Relaxed surfaces of AcZnIn (P63mc)

Miller indices refer to the conventional cell with roughly a = 4.8 Å, c = 8.2 Å. A slab's termination, or an adsorbate's site, needn't be the most stable one. Unless it was free, the lattice is the bulk crystal's, which may come from another functional.

A (10-12) slab (10 Ac, 10 In and 10 Zn atoms), relaxed in r2SCAN+rVV10 with the first 8 atoms held:
30
Lattice="4.8346 0 0 0 11.7498 0 0 0 28.9056" pbc="T T F"
Zn 2.417 11.343 12.194
In 2.417 8.981 13.774
Zn 0 3.479 14.152
Ac 2.417 5.677 14.397
Ac 0 11.552 14.397
In 2.417 2.112 14.753
Zn 0 8.359 15.131
In 0 5.997 16.711
In 2.417 3.586 8.253
Ac 0 5.951 8.369
Ac 2.417 0.025 8.499
Zn 0 9.615 8.643
In 2.417 8.361 8.998
Zn 0 2.617 9.256
In 0 0.177 10.828
Zn 2.417 6.224 10.888
Ac 2.417 2.717 11.518
Ac 0 8.547 11.584
In 0 5.05 11.691
Zn 2.417 0.523 17.206
Ac 0 2.742 17.236
Ac 2.417 8.636 17.24
In 0 11.013 17.864
Zn 2.417 5.355 18.08
In 2.417 2.86 19.62
Zn 0 8.737 19.61
Zn 0 1.671 20.282
Ac 0 5.372 20.32
Ac 2.417 11.238 20.349
In 2.417 7.653 20.467

A (0001) slab (4 Ac, 4 In and 4 Zn atoms), relaxed in r2SCAN+rVV10 with the first 4 atoms held:
12
Lattice="4.8346 0 0 -2.4173 4.1869 0 0 0 30.5683" pbc="T T F"
In 2.417 1.396 13.895
Zn 0 2.791 14.426
Ac 0 0 16.142
In 0 2.791 18.016
Ac 0 0 7.94
In 0 2.791 9.683
Zn 2.417 1.396 10.303
Ac 0 0 12.023
Zn 2.417 1.396 18.511
Ac 0 0 20.305
In 2.417 1.396 22.176
Zn 0 2.791 22.179

A (11-24) slab (14 Ac, 14 In and 14 Zn atoms), relaxed in r2SCAN+rVV10 with the first 18 atoms held:
42
Lattice="8.3738 0 0 0 12.7056 0 0 0 25.6129" pbc="T T F"
In 2.791 0.199 11.036
In 5.583 6.552 11.036
Ac 4.187 3.497 11.178
Ac 4.187 9.849 11.178
Zn 5.583 0.543 11.44
Zn 2.791 6.896 11.44
In 1.396 4.712 12.605
In 6.978 11.065 12.605
Ac 0 1.657 12.747
Ac 0 8.01 12.747
Zn 6.978 5.057 13.008
Zn 1.396 11.409 13.008
In 5.583 2.873 14.173
In 2.791 9.225 14.173
Ac 4.187 6.17 14.315
Ac 4.187 12.523 14.315
Zn 2.791 3.217 14.577
Zn 5.583 9.57 14.577
In 2.789 3.996 7.998
In 5.585 10.349 7.998
Ac 4.31 0.785 8.092
Ac 4.064 7.138 8.092
Zn 5.493 4.146 8.45
Zn 2.881 10.499 8.45
Ac 0.04 5.298 9.467
Ac 8.334 11.651 9.467
In 7.053 2.144 9.559
In 1.321 8.497 9.559
Zn 1.43 2.311 9.803
Zn 6.944 8.664 9.803
In 1.355 0.989 15.782
Zn 6.978 0.956 15.797
Zn 1.396 7.309 15.797
In 7.019 7.342 15.782
Ac 8.343 4.216 15.978
Ac 0.031 10.569 15.978
Zn 5.515 5.349 17.091
Zn 2.859 11.701 17.091
In 2.766 5.36 17.286
In 5.608 11.713 17.286
Ac 4.19 2.345 17.355
Ac 4.184 8.698 17.355

A (10-13) slab (10 Ac, 10 In and 10 Zn atoms), relaxed in r2SCAN+rVV10 with the first 12 atoms held:
30
Lattice="4.8346 0 0 2.4173 15.0236 0 0 0 26.9025" pbc="T T F"
Ac 4.835 4.513 12.015
Zn 4.835 1.237 12.111
Zn 4.835 8.166 12.494
In 2.417 6.708 12.816
Ac 2.417 10.274 13.164
In 2.417 13.636 13.199
Ac 2.417 1.012 14.312
Zn 4.835 12.761 14.408
Zn 2.417 4.665 14.791
In 4.835 3.207 15.113
Ac 4.835 6.774 15.461
In 4.835 10.136 15.496
Zn 2.417 0.349 8.368
Ac 4.834 2.451 8.462
In 2.417 14.045 8.574
In 4.835 5.834 8.801
Ac 2.417 8.008 9.621
Zn 2.417 4.682 9.729
Zn 2.417 11.601 10.166
In 4.835 10.227 10.616
In 2.417 2.052 10.86
Ac 4.835 13.584 10.909
Zn 4.835 0.863 16.687
Zn 2.417 9.283 16.753
Ac 2.417 12.52 16.753
In 4.835 14.686 17.411
Ac 2.417 3.192 17.751
In 2.417 6.64 17.885
Zn 4.834 5.326 18.346
Ac 4.834 8.946 18.756
